Relaxed structures from a DFT study of Ta(CH3)2(NH2)Cl2 adsorbed on N-terminated ε-TaN(10-11)

They can include metastable forms and reference structures, such as a clean host or a free molecule. Learned potentials proposed many of the starting structures, and made any amorphous part.

A slab (C2Cl2H8N49Ta49), relaxed in rev-vdW-DF2 with the first 56 atoms held:
110
Lattice="10.7408 0 0 0 10.4199 0 0 0 27.5" pbc="T T F"
N 3.712 1.023 6
N 9.083 3.628 6
N 3.712 6.233 6
N 9.083 8.838 6
Ta 5.541 0 6.553
Ta 0.17 2.605 6.553
Ta 5.541 5.21 6.553
Ta 0.17 7.815 6.553
Ta 2.224 0 6.961
N 7.594 0.559 6.961
Ta 7.594 2.605 6.961
N 2.224 3.164 6.961
Ta 2.224 5.21 6.961
N 7.594 5.769 6.961
Ta 7.594 7.815 6.961
N 2.224 8.374 6.961
Ta 9.648 0 7.369
Ta 4.277 2.605 7.369
Ta 9.648 5.21 7.369
Ta 4.277 7.815 7.369
N 0.735 1.023 7.922
N 6.106 3.628 7.922
N 0.735 6.233 7.922
N 6.106 8.838 7.922
N 5.292 1.023 8.447
N 10.662 3.628 8.447
N 5.292 6.233 8.447
N 10.662 8.838 8.447
Ta 7.12 0 9
Ta 1.75 2.605 9
Ta 7.12 5.21 9
Ta 1.75 7.815 9
Ta 3.803 0 9.408
N 9.174 0.559 9.408
Ta 9.174 2.605 9.408
N 3.803 3.164 9.408
Ta 3.803 5.21 9.408
N 9.174 5.769 9.408
Ta 9.174 7.815 9.408
N 3.803 8.374 9.408
Ta 0.486 0 9.816
Ta 5.857 2.605 9.816
Ta 0.486 5.21 9.816
Ta 5.857 7.815 9.816
N 2.315 1.023 10.369
N 7.685 3.628 10.369
N 2.315 6.233 10.369
N 7.685 8.838 10.369
N 6.872 1.023 10.894
N 1.501 3.628 10.894
N 6.872 6.233 10.894
N 1.501 8.838 10.894
Ta 8.7 0 11.447
Ta 3.33 2.605 11.447
Ta 8.7 5.21 11.447
Ta 3.33 7.815 11.447
N 0.009 0.565 11.834
Ta 5.391 5.199 11.848
Ta 5.386 10.412 11.836
Ta 0.014 2.6 11.851
N 5.389 3.158 11.854
N 0.014 5.765 11.855
Ta 0.018 7.809 11.863
N 5.381 8.376 11.856
Ta 7.451 2.61 12.281
Ta 2.073 5.209 12.257
Ta 7.44 7.813 12.272
Ta 2.063 10.413 12.259
N 3.909 1.015 12.794
N 9.269 3.627 12.817
N 3.904 6.232 12.785
N 9.265 8.841 12.803
N 3.055 3.608 13.334
N 3.035 8.806 13.349
N 8.379 0.987 13.352
N 8.423 6.198 13.352
Ta 10.314 0.024 13.89
Ta 5.006 2.603 13.942
Ta 10.377 5.202 13.917
Ta 4.969 7.84 13.922
Ta 1.518 2.585 14.248
N 1.622 0.579 14.272
N 7.007 3.214 14.307
Ta 6.844 5.213 14.256
N 1.641 5.822 14.305
Ta 1.466 7.833 14.28
N 6.99 8.358 14.308
Ta 6.949 10.365 14.457
Ta 3.71 0.054 14.613
Ta 3.719 5.251 14.589
Ta 9.077 7.809 14.643
Ta 9.111 2.554 14.705
N 0.046 3.569 15.113
N 5.316 1.007 15.173
N 5.358 6.192 15.157
N 0.01 8.882 15.239
H 9.162 6.812 16.504
N 7.284 10.116 16.573
Ta 9.49 10.02 16.673
H 6.86 9.229 16.868
C 8.956 7.818 17.011
H 6.848 0.428 17.141
Cl 8.735 2.137 17.061
Cl 0.889 0.3 17.489
H 8.042 7.657 17.596
H 9.816 7.814 17.713
C 9.007 10.026 18.875
H 7.986 9.683 19.104
H 9.151 0.598 19.326
H 9.714 9.345 19.378

A slab (C2Cl2H8N49Ta49), relaxed in rev-vdW-DF2 with the first 56 atoms held:
110
Lattice="10.7408 0 0 0 10.4199 0 0 0 27.5" pbc="T T F"
N 3.712 1.023 6
N 9.083 3.628 6
N 3.712 6.233 6
N 9.083 8.838 6
Ta 5.541 0 6.553
Ta 0.17 2.605 6.553
Ta 5.541 5.21 6.553
Ta 0.17 7.815 6.553
Ta 2.224 0 6.961
N 7.594 0.559 6.961
Ta 7.594 2.605 6.961
N 2.224 3.164 6.961
Ta 2.224 5.21 6.961
N 7.594 5.769 6.961
Ta 7.594 7.815 6.961
N 2.224 8.374 6.961
Ta 9.648 0 7.369
Ta 4.277 2.605 7.369
Ta 9.648 5.21 7.369
Ta 4.277 7.815 7.369
N 0.735 1.023 7.922
N 6.106 3.628 7.922
N 0.735 6.233 7.922
N 6.106 8.838 7.922
N 5.292 1.023 8.447
N 10.662 3.628 8.447
N 5.292 6.233 8.447
N 10.662 8.838 8.447
Ta 7.12 0 9
Ta 1.75 2.605 9
Ta 7.12 5.21 9
Ta 1.75 7.815 9
Ta 3.803 0 9.408
N 9.174 0.559 9.408
Ta 9.174 2.605 9.408
N 3.803 3.164 9.408
Ta 3.803 5.21 9.408
N 9.174 5.769 9.408
Ta 9.174 7.815 9.408
N 3.803 8.374 9.408
Ta 0.486 0 9.816
Ta 5.857 2.605 9.816
Ta 0.486 5.21 9.816
Ta 5.857 7.815 9.816
N 2.315 1.023 10.369
N 7.685 3.628 10.369
N 2.315 6.233 10.369
N 7.685 8.838 10.369
N 6.872 1.023 10.894
N 1.501 3.628 10.894
N 6.872 6.233 10.894
N 1.501 8.838 10.894
Ta 8.7 0 11.447
Ta 3.33 2.605 11.447
Ta 8.7 5.21 11.447
Ta 3.33 7.815 11.447
N 0.01 0.543 11.838
Ta 0.027 7.789 11.847
Ta 0.009 2.589 11.851
N 5.382 3.168 11.861
Ta 5.397 5.203 11.866
N 0.012 5.75 11.861
N 5.387 8.371 11.853
Ta 5.399 10.411 11.853
Ta 7.434 2.593 12.297
Ta 2.063 5.217 12.262
Ta 7.443 7.814 12.264
Ta 2.068 10.412 12.259
N 3.913 1.034 12.793
N 9.254 3.619 12.807
N 3.898 6.238 12.783
N 9.284 8.819 12.782
N 8.42 0.968 13.341
N 8.412 6.202 13.324
N 3.066 8.834 13.332
N 3.025 3.619 13.385
Ta 4.909 2.634 13.916
Ta 10.345 5.188 13.931
Ta 4.986 7.819 13.926
Ta 10.364 10.393 13.906
Ta 1.466 2.553 14.221
N 1.64 0.538 14.329
Ta 6.903 5.239 14.341
N 1.607 5.82 14.31
Ta 1.509 7.835 14.269
N 7.04 8.332 14.317
N 6.968 3.181 14.392
Ta 6.952 10.389 14.379
Ta 3.733 0.047 14.58
Ta 3.639 5.31 14.631
Ta 9.079 7.833 14.599
Ta 9.084 2.523 14.689
N 0.049 3.561 15.123
N 5.358 6.215 15.138
N 10.737 8.779 15.16
N 5.371 1.05 15.252
N 4.292 3.668 15.882
Ta 6.627 2.264 16.351
H 3.624 3.058 16.366
H 4.918 4.068 16.596
H 7.632 5.172 16.631
H 9.672 1.632 16.665
Cl 7.298 10.111 16.871
C 8.873 2.361 16.972
C 6.909 4.455 17.096
H 9.338 3.29 17.325
H 6.062 5.069 17.444
H 8.444 1.849 17.855
H 7.444 4.156 18.013
Cl 5.498 1.995 18.44

A slab (C2Cl2H8N49Ta49), relaxed in rev-vdW-DF2 with the first 56 atoms held:
110
Lattice="10.7408 0 0 0 10.4199 0 0 0 27.5" pbc="T T F"
N 3.712 1.023 6
N 9.083 3.628 6
N 3.712 6.233 6
N 9.083 8.838 6
Ta 5.541 0 6.553
Ta 0.17 2.605 6.553
Ta 5.541 5.21 6.553
Ta 0.17 7.815 6.553
Ta 2.224 0 6.961
N 7.594 0.559 6.961
Ta 7.594 2.605 6.961
N 2.224 3.164 6.961
Ta 2.224 5.21 6.961
N 7.594 5.769 6.961
Ta 7.594 7.815 6.961
N 2.224 8.374 6.961
Ta 9.648 0 7.369
Ta 4.277 2.605 7.369
Ta 9.648 5.21 7.369
Ta 4.277 7.815 7.369
N 0.735 1.023 7.922
N 6.106 3.628 7.922
N 0.735 6.233 7.922
N 6.106 8.838 7.922
N 5.292 1.023 8.447
N 10.662 3.628 8.447
N 5.292 6.233 8.447
N 10.662 8.838 8.447
Ta 7.12 0 9
Ta 1.75 2.605 9
Ta 7.12 5.21 9
Ta 1.75 7.815 9
Ta 3.803 0 9.408
N 9.174 0.559 9.408
Ta 9.174 2.605 9.408
N 3.803 3.164 9.408
Ta 3.803 5.21 9.408
N 9.174 5.769 9.408
Ta 9.174 7.815 9.408
N 3.803 8.374 9.408
Ta 0.486 0 9.816
Ta 5.857 2.605 9.816
Ta 0.486 5.21 9.816
Ta 5.857 7.815 9.816
N 2.315 1.023 10.369
N 7.685 3.628 10.369
N 2.315 6.233 10.369
N 7.685 8.838 10.369
N 6.872 1.023 10.894
N 1.501 3.628 10.894
N 6.872 6.233 10.894
N 1.501 8.838 10.894
Ta 8.7 0 11.447
Ta 3.33 2.605 11.447
Ta 8.7 5.21 11.447
Ta 3.33 7.815 11.447
N 0.014 0.556 11.842
Ta 0.008 2.603 11.847
Ta 5.388 5.193 11.846
N 5.389 3.15 11.866
N 0.009 5.766 11.854
Ta 0.015 7.804 11.855
N 5.373 8.37 11.861
Ta 5.38 10.415 11.852
Ta 2.077 0.006 12.27
Ta 7.448 2.606 12.27
Ta 2.061 5.205 12.263
Ta 7.444 7.805 12.254
N 3.892 1.03 12.801
N 9.265 3.647 12.793
N 3.9 6.224 12.798
N 9.266 8.834 12.807
N 3.044 3.598 13.322
N 8.463 1.007 13.36
N 8.422 6.225 13.37
N 3.039 8.808 13.386
Ta 4.979 2.59 13.943
Ta 10.337 5.205 13.933
Ta 4.971 7.824 13.94
Ta 10.38 10.416 13.896
Ta 1.484 2.608 14.245
Ta 6.861 5.192 14.243
N 6.969 8.399 14.227
Ta 6.878 10.404 14.194
N 1.597 0.608 14.294
N 6.973 3.197 14.27
N 1.619 5.778 14.316
Ta 1.453 7.786 14.261
Ta 3.72 5.212 14.592
Ta 9.082 2.615 14.697
Ta 9.017 7.884 14.697
Ta 3.679 10.398 14.676
N 5.367 6.145 15.135
N 10.735 8.794 15.147
N 5.408 0.932 15.218
N 0.01 3.58 15.153
Cl 8.382 1.728 16.771
Ta 5.622 9.84 16.763
N 3.439 10.251 16.796
Cl 7.982 8.622 16.985
H 2.866 9.504 17.196
H 3.176 0.701 17.273
H 5.567 7.065 17.374
H 3.89 7.668 17.531
C 4.952 7.953 17.555
H 5.294 1.84 18.112
C 5.582 0.821 18.416
H 5.184 8.317 18.594
H 6.605 0.878 18.831
H 4.903 0.49 19.219

A slab (C2Cl2H8N49Ta49), relaxed in rev-vdW-DF2 with the first 56 atoms held:
110
Lattice="10.7408 0 0 0 10.4199 0 0 0 27.5" pbc="T T F"
N 3.712 1.023 6
N 9.083 3.628 6
N 3.712 6.233 6
N 9.083 8.838 6
Ta 5.541 0 6.553
Ta 0.17 2.605 6.553
Ta 5.541 5.21 6.553
Ta 0.17 7.815 6.553
Ta 2.224 0 6.961
N 7.594 0.559 6.961
Ta 7.594 2.605 6.961
N 2.224 3.164 6.961
Ta 2.224 5.21 6.961
N 7.594 5.769 6.961
Ta 7.594 7.815 6.961
N 2.224 8.374 6.961
Ta 9.648 0 7.369
Ta 4.277 2.605 7.369
Ta 9.648 5.21 7.369
Ta 4.277 7.815 7.369
N 0.735 1.023 7.922
N 6.106 3.628 7.922
N 0.735 6.233 7.922
N 6.106 8.838 7.922
N 5.292 1.023 8.447
N 10.662 3.628 8.447
N 5.292 6.233 8.447
N 10.662 8.838 8.447
Ta 7.12 0 9
Ta 1.75 2.605 9
Ta 7.12 5.21 9
Ta 1.75 7.815 9
Ta 3.803 0 9.408
N 9.174 0.559 9.408
Ta 9.174 2.605 9.408
N 3.803 3.164 9.408
Ta 3.803 5.21 9.408
N 9.174 5.769 9.408
Ta 9.174 7.815 9.408
N 3.803 8.374 9.408
Ta 0.486 0 9.816
Ta 5.857 2.605 9.816
Ta 0.486 5.21 9.816
Ta 5.857 7.815 9.816
N 2.315 1.023 10.369
N 7.685 3.628 10.369
N 2.315 6.233 10.369
N 7.685 8.838 10.369
N 6.872 1.023 10.894
N 1.501 3.628 10.894
N 6.872 6.233 10.894
N 1.501 8.838 10.894
Ta 8.7 0 11.447
Ta 3.33 2.605 11.447
Ta 8.7 5.21 11.447
Ta 3.33 7.815 11.447
Ta 0.021 2.594 11.847
Ta 0.015 7.808 11.835
N 5.378 8.378 11.835
N 0.02 0.553 11.853
N 5.385 3.162 11.853
Ta 5.387 5.207 11.866
N 0.01 5.771 11.855
Ta 5.385 10.412 11.851
Ta 2.082 0.004 12.282
Ta 7.445 2.607 12.256
Ta 2.07 5.209 12.271
Ta 7.431 7.806 12.26
N 3.9 1.021 12.817
N 9.274 3.628 12.784
N 3.893 6.239 12.806
N 9.276 8.831 12.79
N 8.429 1.006 13.332
N 8.401 6.197 13.348
N 3.053 3.59 13.352
N 3.01 8.8 13.364
Ta 10.376 0.001 13.94
Ta 5.013 2.597 13.912
Ta 10.339 5.237 13.921
Ta 4.942 7.839 13.903
Ta 6.892 10.401 14.238
N 1.635 0.611 14.301
Ta 1.47 2.608 14.253
N 7.014 3.226 14.304
Ta 6.828 5.236 14.289
N 1.619 5.75 14.305
N 6.992 8.392 14.278
Ta 1.572 7.758 14.454
Ta 9.089 2.648 14.589
Ta 3.703 5.19 14.638
Ta 9.089 7.865 14.602
Ta 3.744 10.376 14.714
N 5.426 0.967 15.111
N 10.728 3.588 15.156
N 10.685 8.826 15.169
N 5.375 6.292 15.274
H 3.77 4.097 16.453
N 1.897 7.538 16.565
Ta 4.087 7.317 16.699
H 6.739 8.367 16.692
H 1.494 6.647 16.88
C 3.557 5.086 16.985
Cl 3.346 9.985 17.05
H 1.473 8.267 17.146
H 2.611 4.935 17.521
C 5.987 8.106 17.454
H 4.37 5.04 17.736
H 6.354 7.196 17.977
H 5.912 8.9 18.208
Cl 3.556 7.317 19.063

A slab (C2Cl2H8N49Ta49), relaxed in rev-vdW-DF2 with the first 56 atoms held:
110
Lattice="10.7408 0 0 0 10.4199 0 0 0 27.5" pbc="T T F"
N 3.712 1.023 6
N 9.083 3.628 6
N 3.712 6.233 6
N 9.083 8.838 6
Ta 5.541 0 6.553
Ta 0.17 2.605 6.553
Ta 5.541 5.21 6.553
Ta 0.17 7.815 6.553
Ta 2.224 0 6.961
N 7.594 0.559 6.961
Ta 7.594 2.605 6.961
N 2.224 3.164 6.961
Ta 2.224 5.21 6.961
N 7.594 5.769 6.961
Ta 7.594 7.815 6.961
N 2.224 8.374 6.961
Ta 9.648 0 7.369
Ta 4.277 2.605 7.369
Ta 9.648 5.21 7.369
Ta 4.277 7.815 7.369
N 0.735 1.023 7.922
N 6.106 3.628 7.922
N 0.735 6.233 7.922
N 6.106 8.838 7.922
N 5.292 1.023 8.447
N 10.662 3.628 8.447
N 5.292 6.233 8.447
N 10.662 8.838 8.447
Ta 7.12 0 9
Ta 1.75 2.605 9
Ta 7.12 5.21 9
Ta 1.75 7.815 9
Ta 3.803 0 9.408
N 9.174 0.559 9.408
Ta 9.174 2.605 9.408
N 3.803 3.164 9.408
Ta 3.803 5.21 9.408
N 9.174 5.769 9.408
Ta 9.174 7.815 9.408
N 3.803 8.374 9.408
Ta 0.486 0 9.816
Ta 5.857 2.605 9.816
Ta 0.486 5.21 9.816
Ta 5.857 7.815 9.816
N 2.315 1.023 10.369
N 7.685 3.628 10.369
N 2.315 6.233 10.369
N 7.685 8.838 10.369
N 6.872 1.023 10.894
N 1.501 3.628 10.894
N 6.872 6.233 10.894
N 1.501 8.838 10.894
Ta 8.7 0 11.447
Ta 3.33 2.605 11.447
Ta 8.7 5.21 11.447
Ta 3.33 7.815 11.447
Ta 0.017 2.586 11.846
N 0.011 5.762 11.837
Ta 0.014 7.81 11.85
N 5.392 8.382 11.811
Ta 5.387 10.416 11.845
N 0.018 0.546 11.862
N 5.37 3.169 11.873
Ta 5.393 5.205 11.884
Ta 2.078 0.006 12.273
Ta 7.414 2.61 12.278
Ta 2.074 5.205 12.269
Ta 7.444 7.812 12.254
N 3.906 1.025 12.815
N 9.261 3.616 12.783
N 3.89 6.222 12.826
N 9.271 8.849 12.79
N 8.405 1.009 13.328
N 3.04 8.815 13.312
N 3.031 3.595 13.435
N 8.427 6.185 13.36
Ta 10.341 5.194 13.878
Ta 4.954 7.816 13.866
Ta 10.341 10.419 13.94
Ta 4.959 2.56 13.962
N 6.992 8.388 14.241
Ta 6.88 10.386 14.249
N 1.609 0.571 14.301
Ta 1.446 2.57 14.251
N 6.987 3.241 14.348
Ta 6.864 5.261 14.327
N 1.575 5.801 14.26
Ta 1.501 7.802 14.256
Ta 9.086 2.628 14.588
Ta 9.085 7.824 14.641
Ta 3.578 5.277 14.719
Ta 3.712 10.327 14.677
N 5.396 0.892 15.151
N 10.72 3.597 15.157
N 10.738 8.76 15.161
N 5.317 6.293 15.33
N 4.436 3.616 15.832
H 3.773 3.065 16.386
Cl 8.306 6.27 16.437
H 5.22 3.841 16.453
Ta 4.352 7.769 16.476
H 2.975 0.209 16.769
C 2.877 9.505 16.781
H 6.888 8.942 16.88
H 1.794 9.33 16.861
Cl 2.765 6.023 17.12
C 6.045 8.594 17.504
H 3.301 9.249 17.795
H 5.709 9.45 18.12
H 6.452 7.826 18.191
